Relaxed surfaces of Ti6GaC (R-3)

Miller indices refer to the conventional cell with roughly a = 7.8 Å, c = 7.1 Å. A slab's termination, or an adsorbate's site, needn't be the most stable one. Unless it was free, the lattice is the bulk crystal's, which may come from another functional.

A (3-2-12) slab (4 C, 4 Ga and 24 Ti atoms), relaxed in RPBE:
32
Lattice="6.5996 0 0 -1.4138 9.3091 0 0 0 21.2559" pbc="T T F"
C 5.882 4.676 7.249
Ti 5.31 2.677 7.485
Ti 2.506 1.323 7.624
Ti 2.632 7.946 7.565
Ti 1.209 4.062 7.679
Ti 3.919 5.236 7.71
Ti -0.144 6.649 7.65
Ga 5.17 9.271 7.673
Ti 4.564 0.714 9.404
Ga 1.882 5.995 9.548
Ti 4.425 7.362 9.522
Ti 0.666 8.58 9.501
Ti 0.524 1.933 9.565
Ti 3.202 3.322 9.614
Ti 5.884 4.526 9.552
C 2.546 1.319 9.677
Ti 3.87 5.272 11.642
C 4.526 7.274 11.579
Ti 2.647 1.231 11.734
Ga 5.19 2.598 11.708
Ti 1.188 4.067 11.704
Ti -0.051 6.66 11.691
Ti 6.406 0.013 11.755
Ti 2.508 7.879 11.852
Ti 3.153 3.357 13.546
Ti 0.616 1.944 13.606
Ti 5.863 4.531 13.576
Ti 4.566 7.271 13.632
Ga 0.488 8.632 13.583
Ti 4.439 0.647 13.691
Ti 1.762 5.917 13.771
C 1.189 3.918 14.007

A (3-2-12) slab with N added as an adsorbate (4 C, 4 Ga, 1 N and 24 Ti atoms), relaxed in RPBE with the first 16 atoms held:
33
Lattice="6.5996 0 0 -1.4138 9.3091 0 0 0 21.2559" pbc="T T F"
C 5.882 4.676 5.999
Ti 5.31 2.677 6.235
Ti 2.632 7.946 6.315
Ti 2.506 1.323 6.374
Ti 1.209 4.062 6.429
Ti -0.144 6.649 6.4
Ga 5.17 9.271 6.423
Ti 3.919 5.236 6.46
Ti 4.564 0.714 8.154
Ti 0.524 1.933 8.315
Ti 5.884 4.526 8.302
Ga 1.882 5.995 8.298
Ti 4.425 7.362 8.272
Ti 0.666 8.58 8.251
C 2.546 1.319 8.427
Ti 3.202 3.322 8.364
C 4.542 7.275 10.335
Ti 1.169 4.045 10.432
Ti 3.84 5.284 10.398
Ti -0.027 6.66 10.399
Ti 6.405 0.022 10.496
Ti 2.629 1.201 10.486
Ga 5.172 2.596 10.464
Ti 2.51 7.897 10.57
Ti 0.6 1.93 12.348
Ti 3.148 3.391 12.339
Ti 5.824 4.548 12.342
Ga 0.482 8.611 12.344
Ti 4.447 0.629 12.434
Ti 4.569 7.201 12.383
Ti 1.891 5.869 12.563
C 1.175 3.917 12.721
N 3.886 5.285 12.66

A (3-2-12) slab (5 C, 5 Ga and 30 Ti atoms), relaxed in RPBE:
40
Lattice="6.5996 0 0 -1.4138 9.3091 0 0 0 23.3504" pbc="T T F"
C 5.875 4.681 7.245
Ti 5.31 2.672 7.478
Ti 2.504 1.311 7.632
Ti 2.65 7.935 7.572
Ti 1.202 4.065 7.676
Ti 3.909 5.244 7.722
Ti -0.152 6.652 7.661
Ga 5.167 9.274 7.68
Ti 4.56 0.708 9.418
Ti 5.862 4.502 9.533
Ti 0.672 8.58 9.516
Ti 0.523 1.928 9.605
Ti 3.19 3.314 9.625
Ga 1.879 5.994 9.565
Ti 4.428 7.371 9.56
C 2.546 1.315 9.678
Ti 1.145 4.089 11.622
Ti 3.958 5.249 11.565
Ti -0.104 6.721 11.565
Ti 2.627 1.163 11.729
Ga 5.186 2.626 11.675
C 4.479 7.28 11.675
Ti 6.414 0.002 11.785
Ti 2.462 7.84 11.785
Ti 0.582 1.938 13.725
Ti 3.249 3.324 13.745
C 1.226 3.936 13.673
Ti 4.509 0.75 13.818
Ti 1.687 5.981 13.834
Ti 4.53 7.19 13.79
Ga 0.479 8.566 13.786
Ti 5.811 4.543 13.933
Ti 6.462 0.008 15.629
Ti 2.57 1.186 15.674
Ti 1.268 3.941 15.719
Ga 3.791 5.287 15.671
Ti 2.51 7.909 15.69
Ti -0.291 6.626 15.779
Ti 5.062 2.579 15.873
C 4.497 0.57 16.105

A (3-2-12) slab with Cl added as an adsorbate (5 C, 1 Cl, 5 Ga and 30 Ti atoms), relaxed in RPBE with the first 22 atoms held:
41
Lattice="6.5996 0 0 -1.4138 9.3091 0 0 0 23.3504" pbc="T T F"
C 5.875 4.681 5.995
Ti 5.31 2.672 6.228
Ti 2.65 7.935 6.322
Ti 2.504 1.311 6.382
Ti 1.202 4.065 6.426
Ti -0.152 6.652 6.411
Ga 5.167 9.274 6.43
Ti 3.909 5.244 6.472
Ti 4.56 0.708 8.168
Ti 5.862 4.502 8.283
Ga 1.879 5.994 8.315
Ti 4.428 7.371 8.31
Ti 0.672 8.58 8.266
C 2.546 1.315 8.428
Ti 0.523 1.928 8.355
Ti 3.19 3.314 8.375
Ti 3.958 5.249 10.315
Ti -0.104 6.721 10.315
Ga 5.186 2.626 10.425
Ti 1.145 4.089 10.372
C 4.479 7.28 10.425
Ti 2.627 1.163 10.479
Ti 6.411 0.004 10.531
Ti 2.463 7.841 10.547
Ti 0.609 1.917 12.408
C 1.213 3.937 12.441
Ti 3.231 3.323 12.469
Ti 4.527 7.198 12.539
Ti 4.51 0.776 12.569
Ti 1.666 5.992 12.578
Ga 0.471 8.581 12.561
Ti 5.798 4.515 12.683
Ti 6.446 0.04 14.398
Ga 3.767 5.284 14.409
Ti 2.526 7.9 14.431
Ti 2.543 1.21 14.5
Ti 1.239 3.926 14.493
Ti -0.323 6.617 14.534
Ti 4.997 2.611 14.67
C 4.456 0.569 14.828
Cl 0.706 2.059 16.196

A (3-2-12) slab with Cl added as an adsorbate (5 C, 1 Cl, 5 Ga and 30 Ti atoms), relaxed in RPBE with the first 22 atoms held:
41
Lattice="6.5996 0 0 -1.4138 9.3091 0 0 0 23.3504" pbc="T T F"
C 5.875 4.681 5.995
Ti 5.31 2.672 6.228
Ti 2.65 7.935 6.322
Ti 2.504 1.311 6.382
Ti 1.202 4.065 6.426
Ti -0.152 6.652 6.411
Ga 5.167 9.274 6.43
Ti 3.909 5.244 6.472
Ti 4.56 0.708 8.168
Ti 5.862 4.502 8.283
Ga 1.879 5.994 8.315
Ti 4.428 7.371 8.31
Ti 0.672 8.58 8.266
C 2.546 1.315 8.428
Ti 0.523 1.928 8.355
Ti 3.19 3.314 8.375
Ti 3.958 5.249 10.315
Ti -0.104 6.721 10.315
Ga 5.186 2.626 10.425
Ti 1.145 4.089 10.372
C 4.479 7.28 10.425
Ti 2.627 1.163 10.479
Ti 6.42 0 10.549
Ti 2.461 7.832 10.536
C 1.218 3.945 12.42
Ti 0.599 1.929 12.486
Ti 3.237 3.323 12.473
Ga 0.482 8.569 12.526
Ti 4.498 0.747 12.569
Ti 1.651 5.996 12.618
Ti 4.565 7.18 12.554
Ti 5.795 4.525 12.655
Ti 6.449 0.005 14.445
Ti 2.593 1.216 14.438
Ga 3.757 5.285 14.393
Ti 1.263 3.92 14.466
Ti 2.551 7.906 14.487
Ti 5.039 2.617 14.604
Ti -0.358 6.5 14.622
C 4.529 0.592 14.845
Cl 0.301 8.487 16.12

A (3-2-12) slab with Cl added as an adsorbate (5 C, 1 Cl, 5 Ga and 30 Ti atoms), relaxed in RPBE with the first 22 atoms held:
41
Lattice="6.5996 0 0 -1.4138 9.3091 0 0 0 23.3504" pbc="T T F"
C 5.875 4.681 5.995
Ti 5.31 2.672 6.228
Ti 2.65 7.935 6.322
Ti 2.504 1.311 6.382
Ti 1.202 4.065 6.426
Ti -0.152 6.652 6.411
Ga 5.167 9.274 6.43
Ti 3.909 5.244 6.472
Ti 4.56 0.708 8.168
Ti 5.862 4.502 8.283
Ga 1.879 5.994 8.315
Ti 4.428 7.371 8.31
Ti 0.672 8.58 8.266
C 2.546 1.315 8.428
Ti 0.523 1.928 8.355
Ti 3.19 3.314 8.375
Ti 3.958 5.249 10.315
Ti -0.104 6.721 10.315
Ga 5.186 2.626 10.425
Ti 1.145 4.089 10.372
C 4.479 7.28 10.425
Ti 2.627 1.163 10.479
Ti 6.415 0.005 10.541
Ti 2.465 7.847 10.535
Ti 3.24 3.313 12.443
Ti 0.584 1.935 12.478
C 1.236 3.934 12.454
Ti 4.553 7.228 12.532
Ti 4.505 0.761 12.574
Ti 5.826 4.526 12.612
Ti 1.661 5.994 12.571
Ga 0.48 8.567 12.564
Ga 3.798 5.279 14.257
Ti 6.455 0.032 14.406
Ti 2.573 1.214 14.422
Ti 2.546 7.922 14.424
Ti 1.249 4.031 14.532
Ti 5.059 2.606 14.618
Ti -0.301 6.494 14.634
C 4.501 0.594 14.858
Cl 0.465 5.187 16.593

A (3-2-12) slab (5 C, 5 Ga and 30 Ti atoms, net moment 4.5 μB), relaxed in r2SCAN:
40
Lattice="6.518 0 0 -1.4147 9.2075 0 0 0 23.2732" pbc="T T F"
C 5.781 4.615 7.263
Ti 5.303 2.594 7.459
Ti 2.648 7.852 7.532
Ti 2.449 1.342 7.612
Ti 1.184 4 7.657
Ti 3.842 5.147 7.721
Ti -0.246 6.593 7.654
Ga 5.105 9.182 7.728
Ti 4.506 0.724 9.413
Ti 5.796 4.441 9.534
Ga 1.827 5.918 9.54
Ti 4.33 7.298 9.544
Ti 0.658 8.461 9.475
C 2.507 1.285 9.633
Ti 3.122 3.276 9.635
Ti 0.507 1.893 9.661
Ti 3.903 5.177 11.511
Ti -0.117 6.659 11.522
Ga 5.103 2.59 11.637
Ti 1.105 4.071 11.595
C 4.396 7.194 11.637
Ti 2.584 1.11 11.678
Ti 6.304 0.004 11.763
Ti 2.391 7.729 11.751
Ti 0.567 1.905 13.639
Ti 3.182 3.288 13.613
C 1.181 3.896 13.64
Ti 4.411 0.739 13.739
Ti 4.462 7.09 13.729
Ga 0.447 8.471 13.733
Ti 1.616 5.927 13.798
Ti 5.7 4.457 13.86
Ga 3.686 5.206 15.545
Ti 6.364 0.034 15.552
Ti 2.504 1.181 15.616
Ti 2.52 7.795 15.619
Ti 1.24 3.838 15.661
Ti -0.374 6.536 15.741
Ti 4.904 2.587 15.815
C 4.426 0.566 16.01

A (3-2-12) slab with F added as an adsorbate (5 C, 1 F, 5 Ga and 30 Ti atoms, net moment 4.1 μB), relaxed in r2SCAN with the first 22 atoms held:
41
Lattice="6.518 0 0 -1.4147 9.2075 0 0 0 23.2732" pbc="T T F"
C 5.781 4.615 6.013
Ti 5.303 2.594 6.209
Ti 2.648 7.852 6.282
Ti 2.449 1.342 6.362
Ti 1.184 4 6.407
Ti -0.246 6.593 6.404
Ti 3.842 5.147 6.471
Ga 5.105 9.182 6.478
Ti 4.506 0.724 8.163
Ti 0.658 8.461 8.225
Ti 5.796 4.441 8.284
Ga 1.827 5.918 8.29
Ti 4.33 7.298 8.294
C 2.507 1.285 8.383
Ti 0.507 1.893 8.411
Ti 3.122 3.276 8.385
Ti 1.105 4.071 10.345
Ti 3.903 5.177 10.261
Ti -0.117 6.659 10.272
Ti 2.584 1.11 10.428
Ga 5.103 2.59 10.387
C 4.396 7.194 10.387
Ti 6.302 0.009 10.52
Ti 2.392 7.739 10.513
Ti 3.17 3.287 12.321
Ti 0.562 1.908 12.406
C 1.191 3.884 12.425
Ti 4.409 0.765 12.504
Ti 1.601 5.93 12.525
Ti 4.479 7.122 12.466
Ga 0.446 8.465 12.499
Ti 5.712 4.457 12.56
Ga 3.713 5.197 14.184
Ti 6.364 0.029 14.327
Ti 2.527 7.787 14.337
Ti 2.497 1.192 14.389
Ti 4.904 2.578 14.546
Ti 1.199 4.011 14.498
Ti -0.338 6.378 14.604
C 4.417 0.568 14.761
F 0.46 5.161 15.967
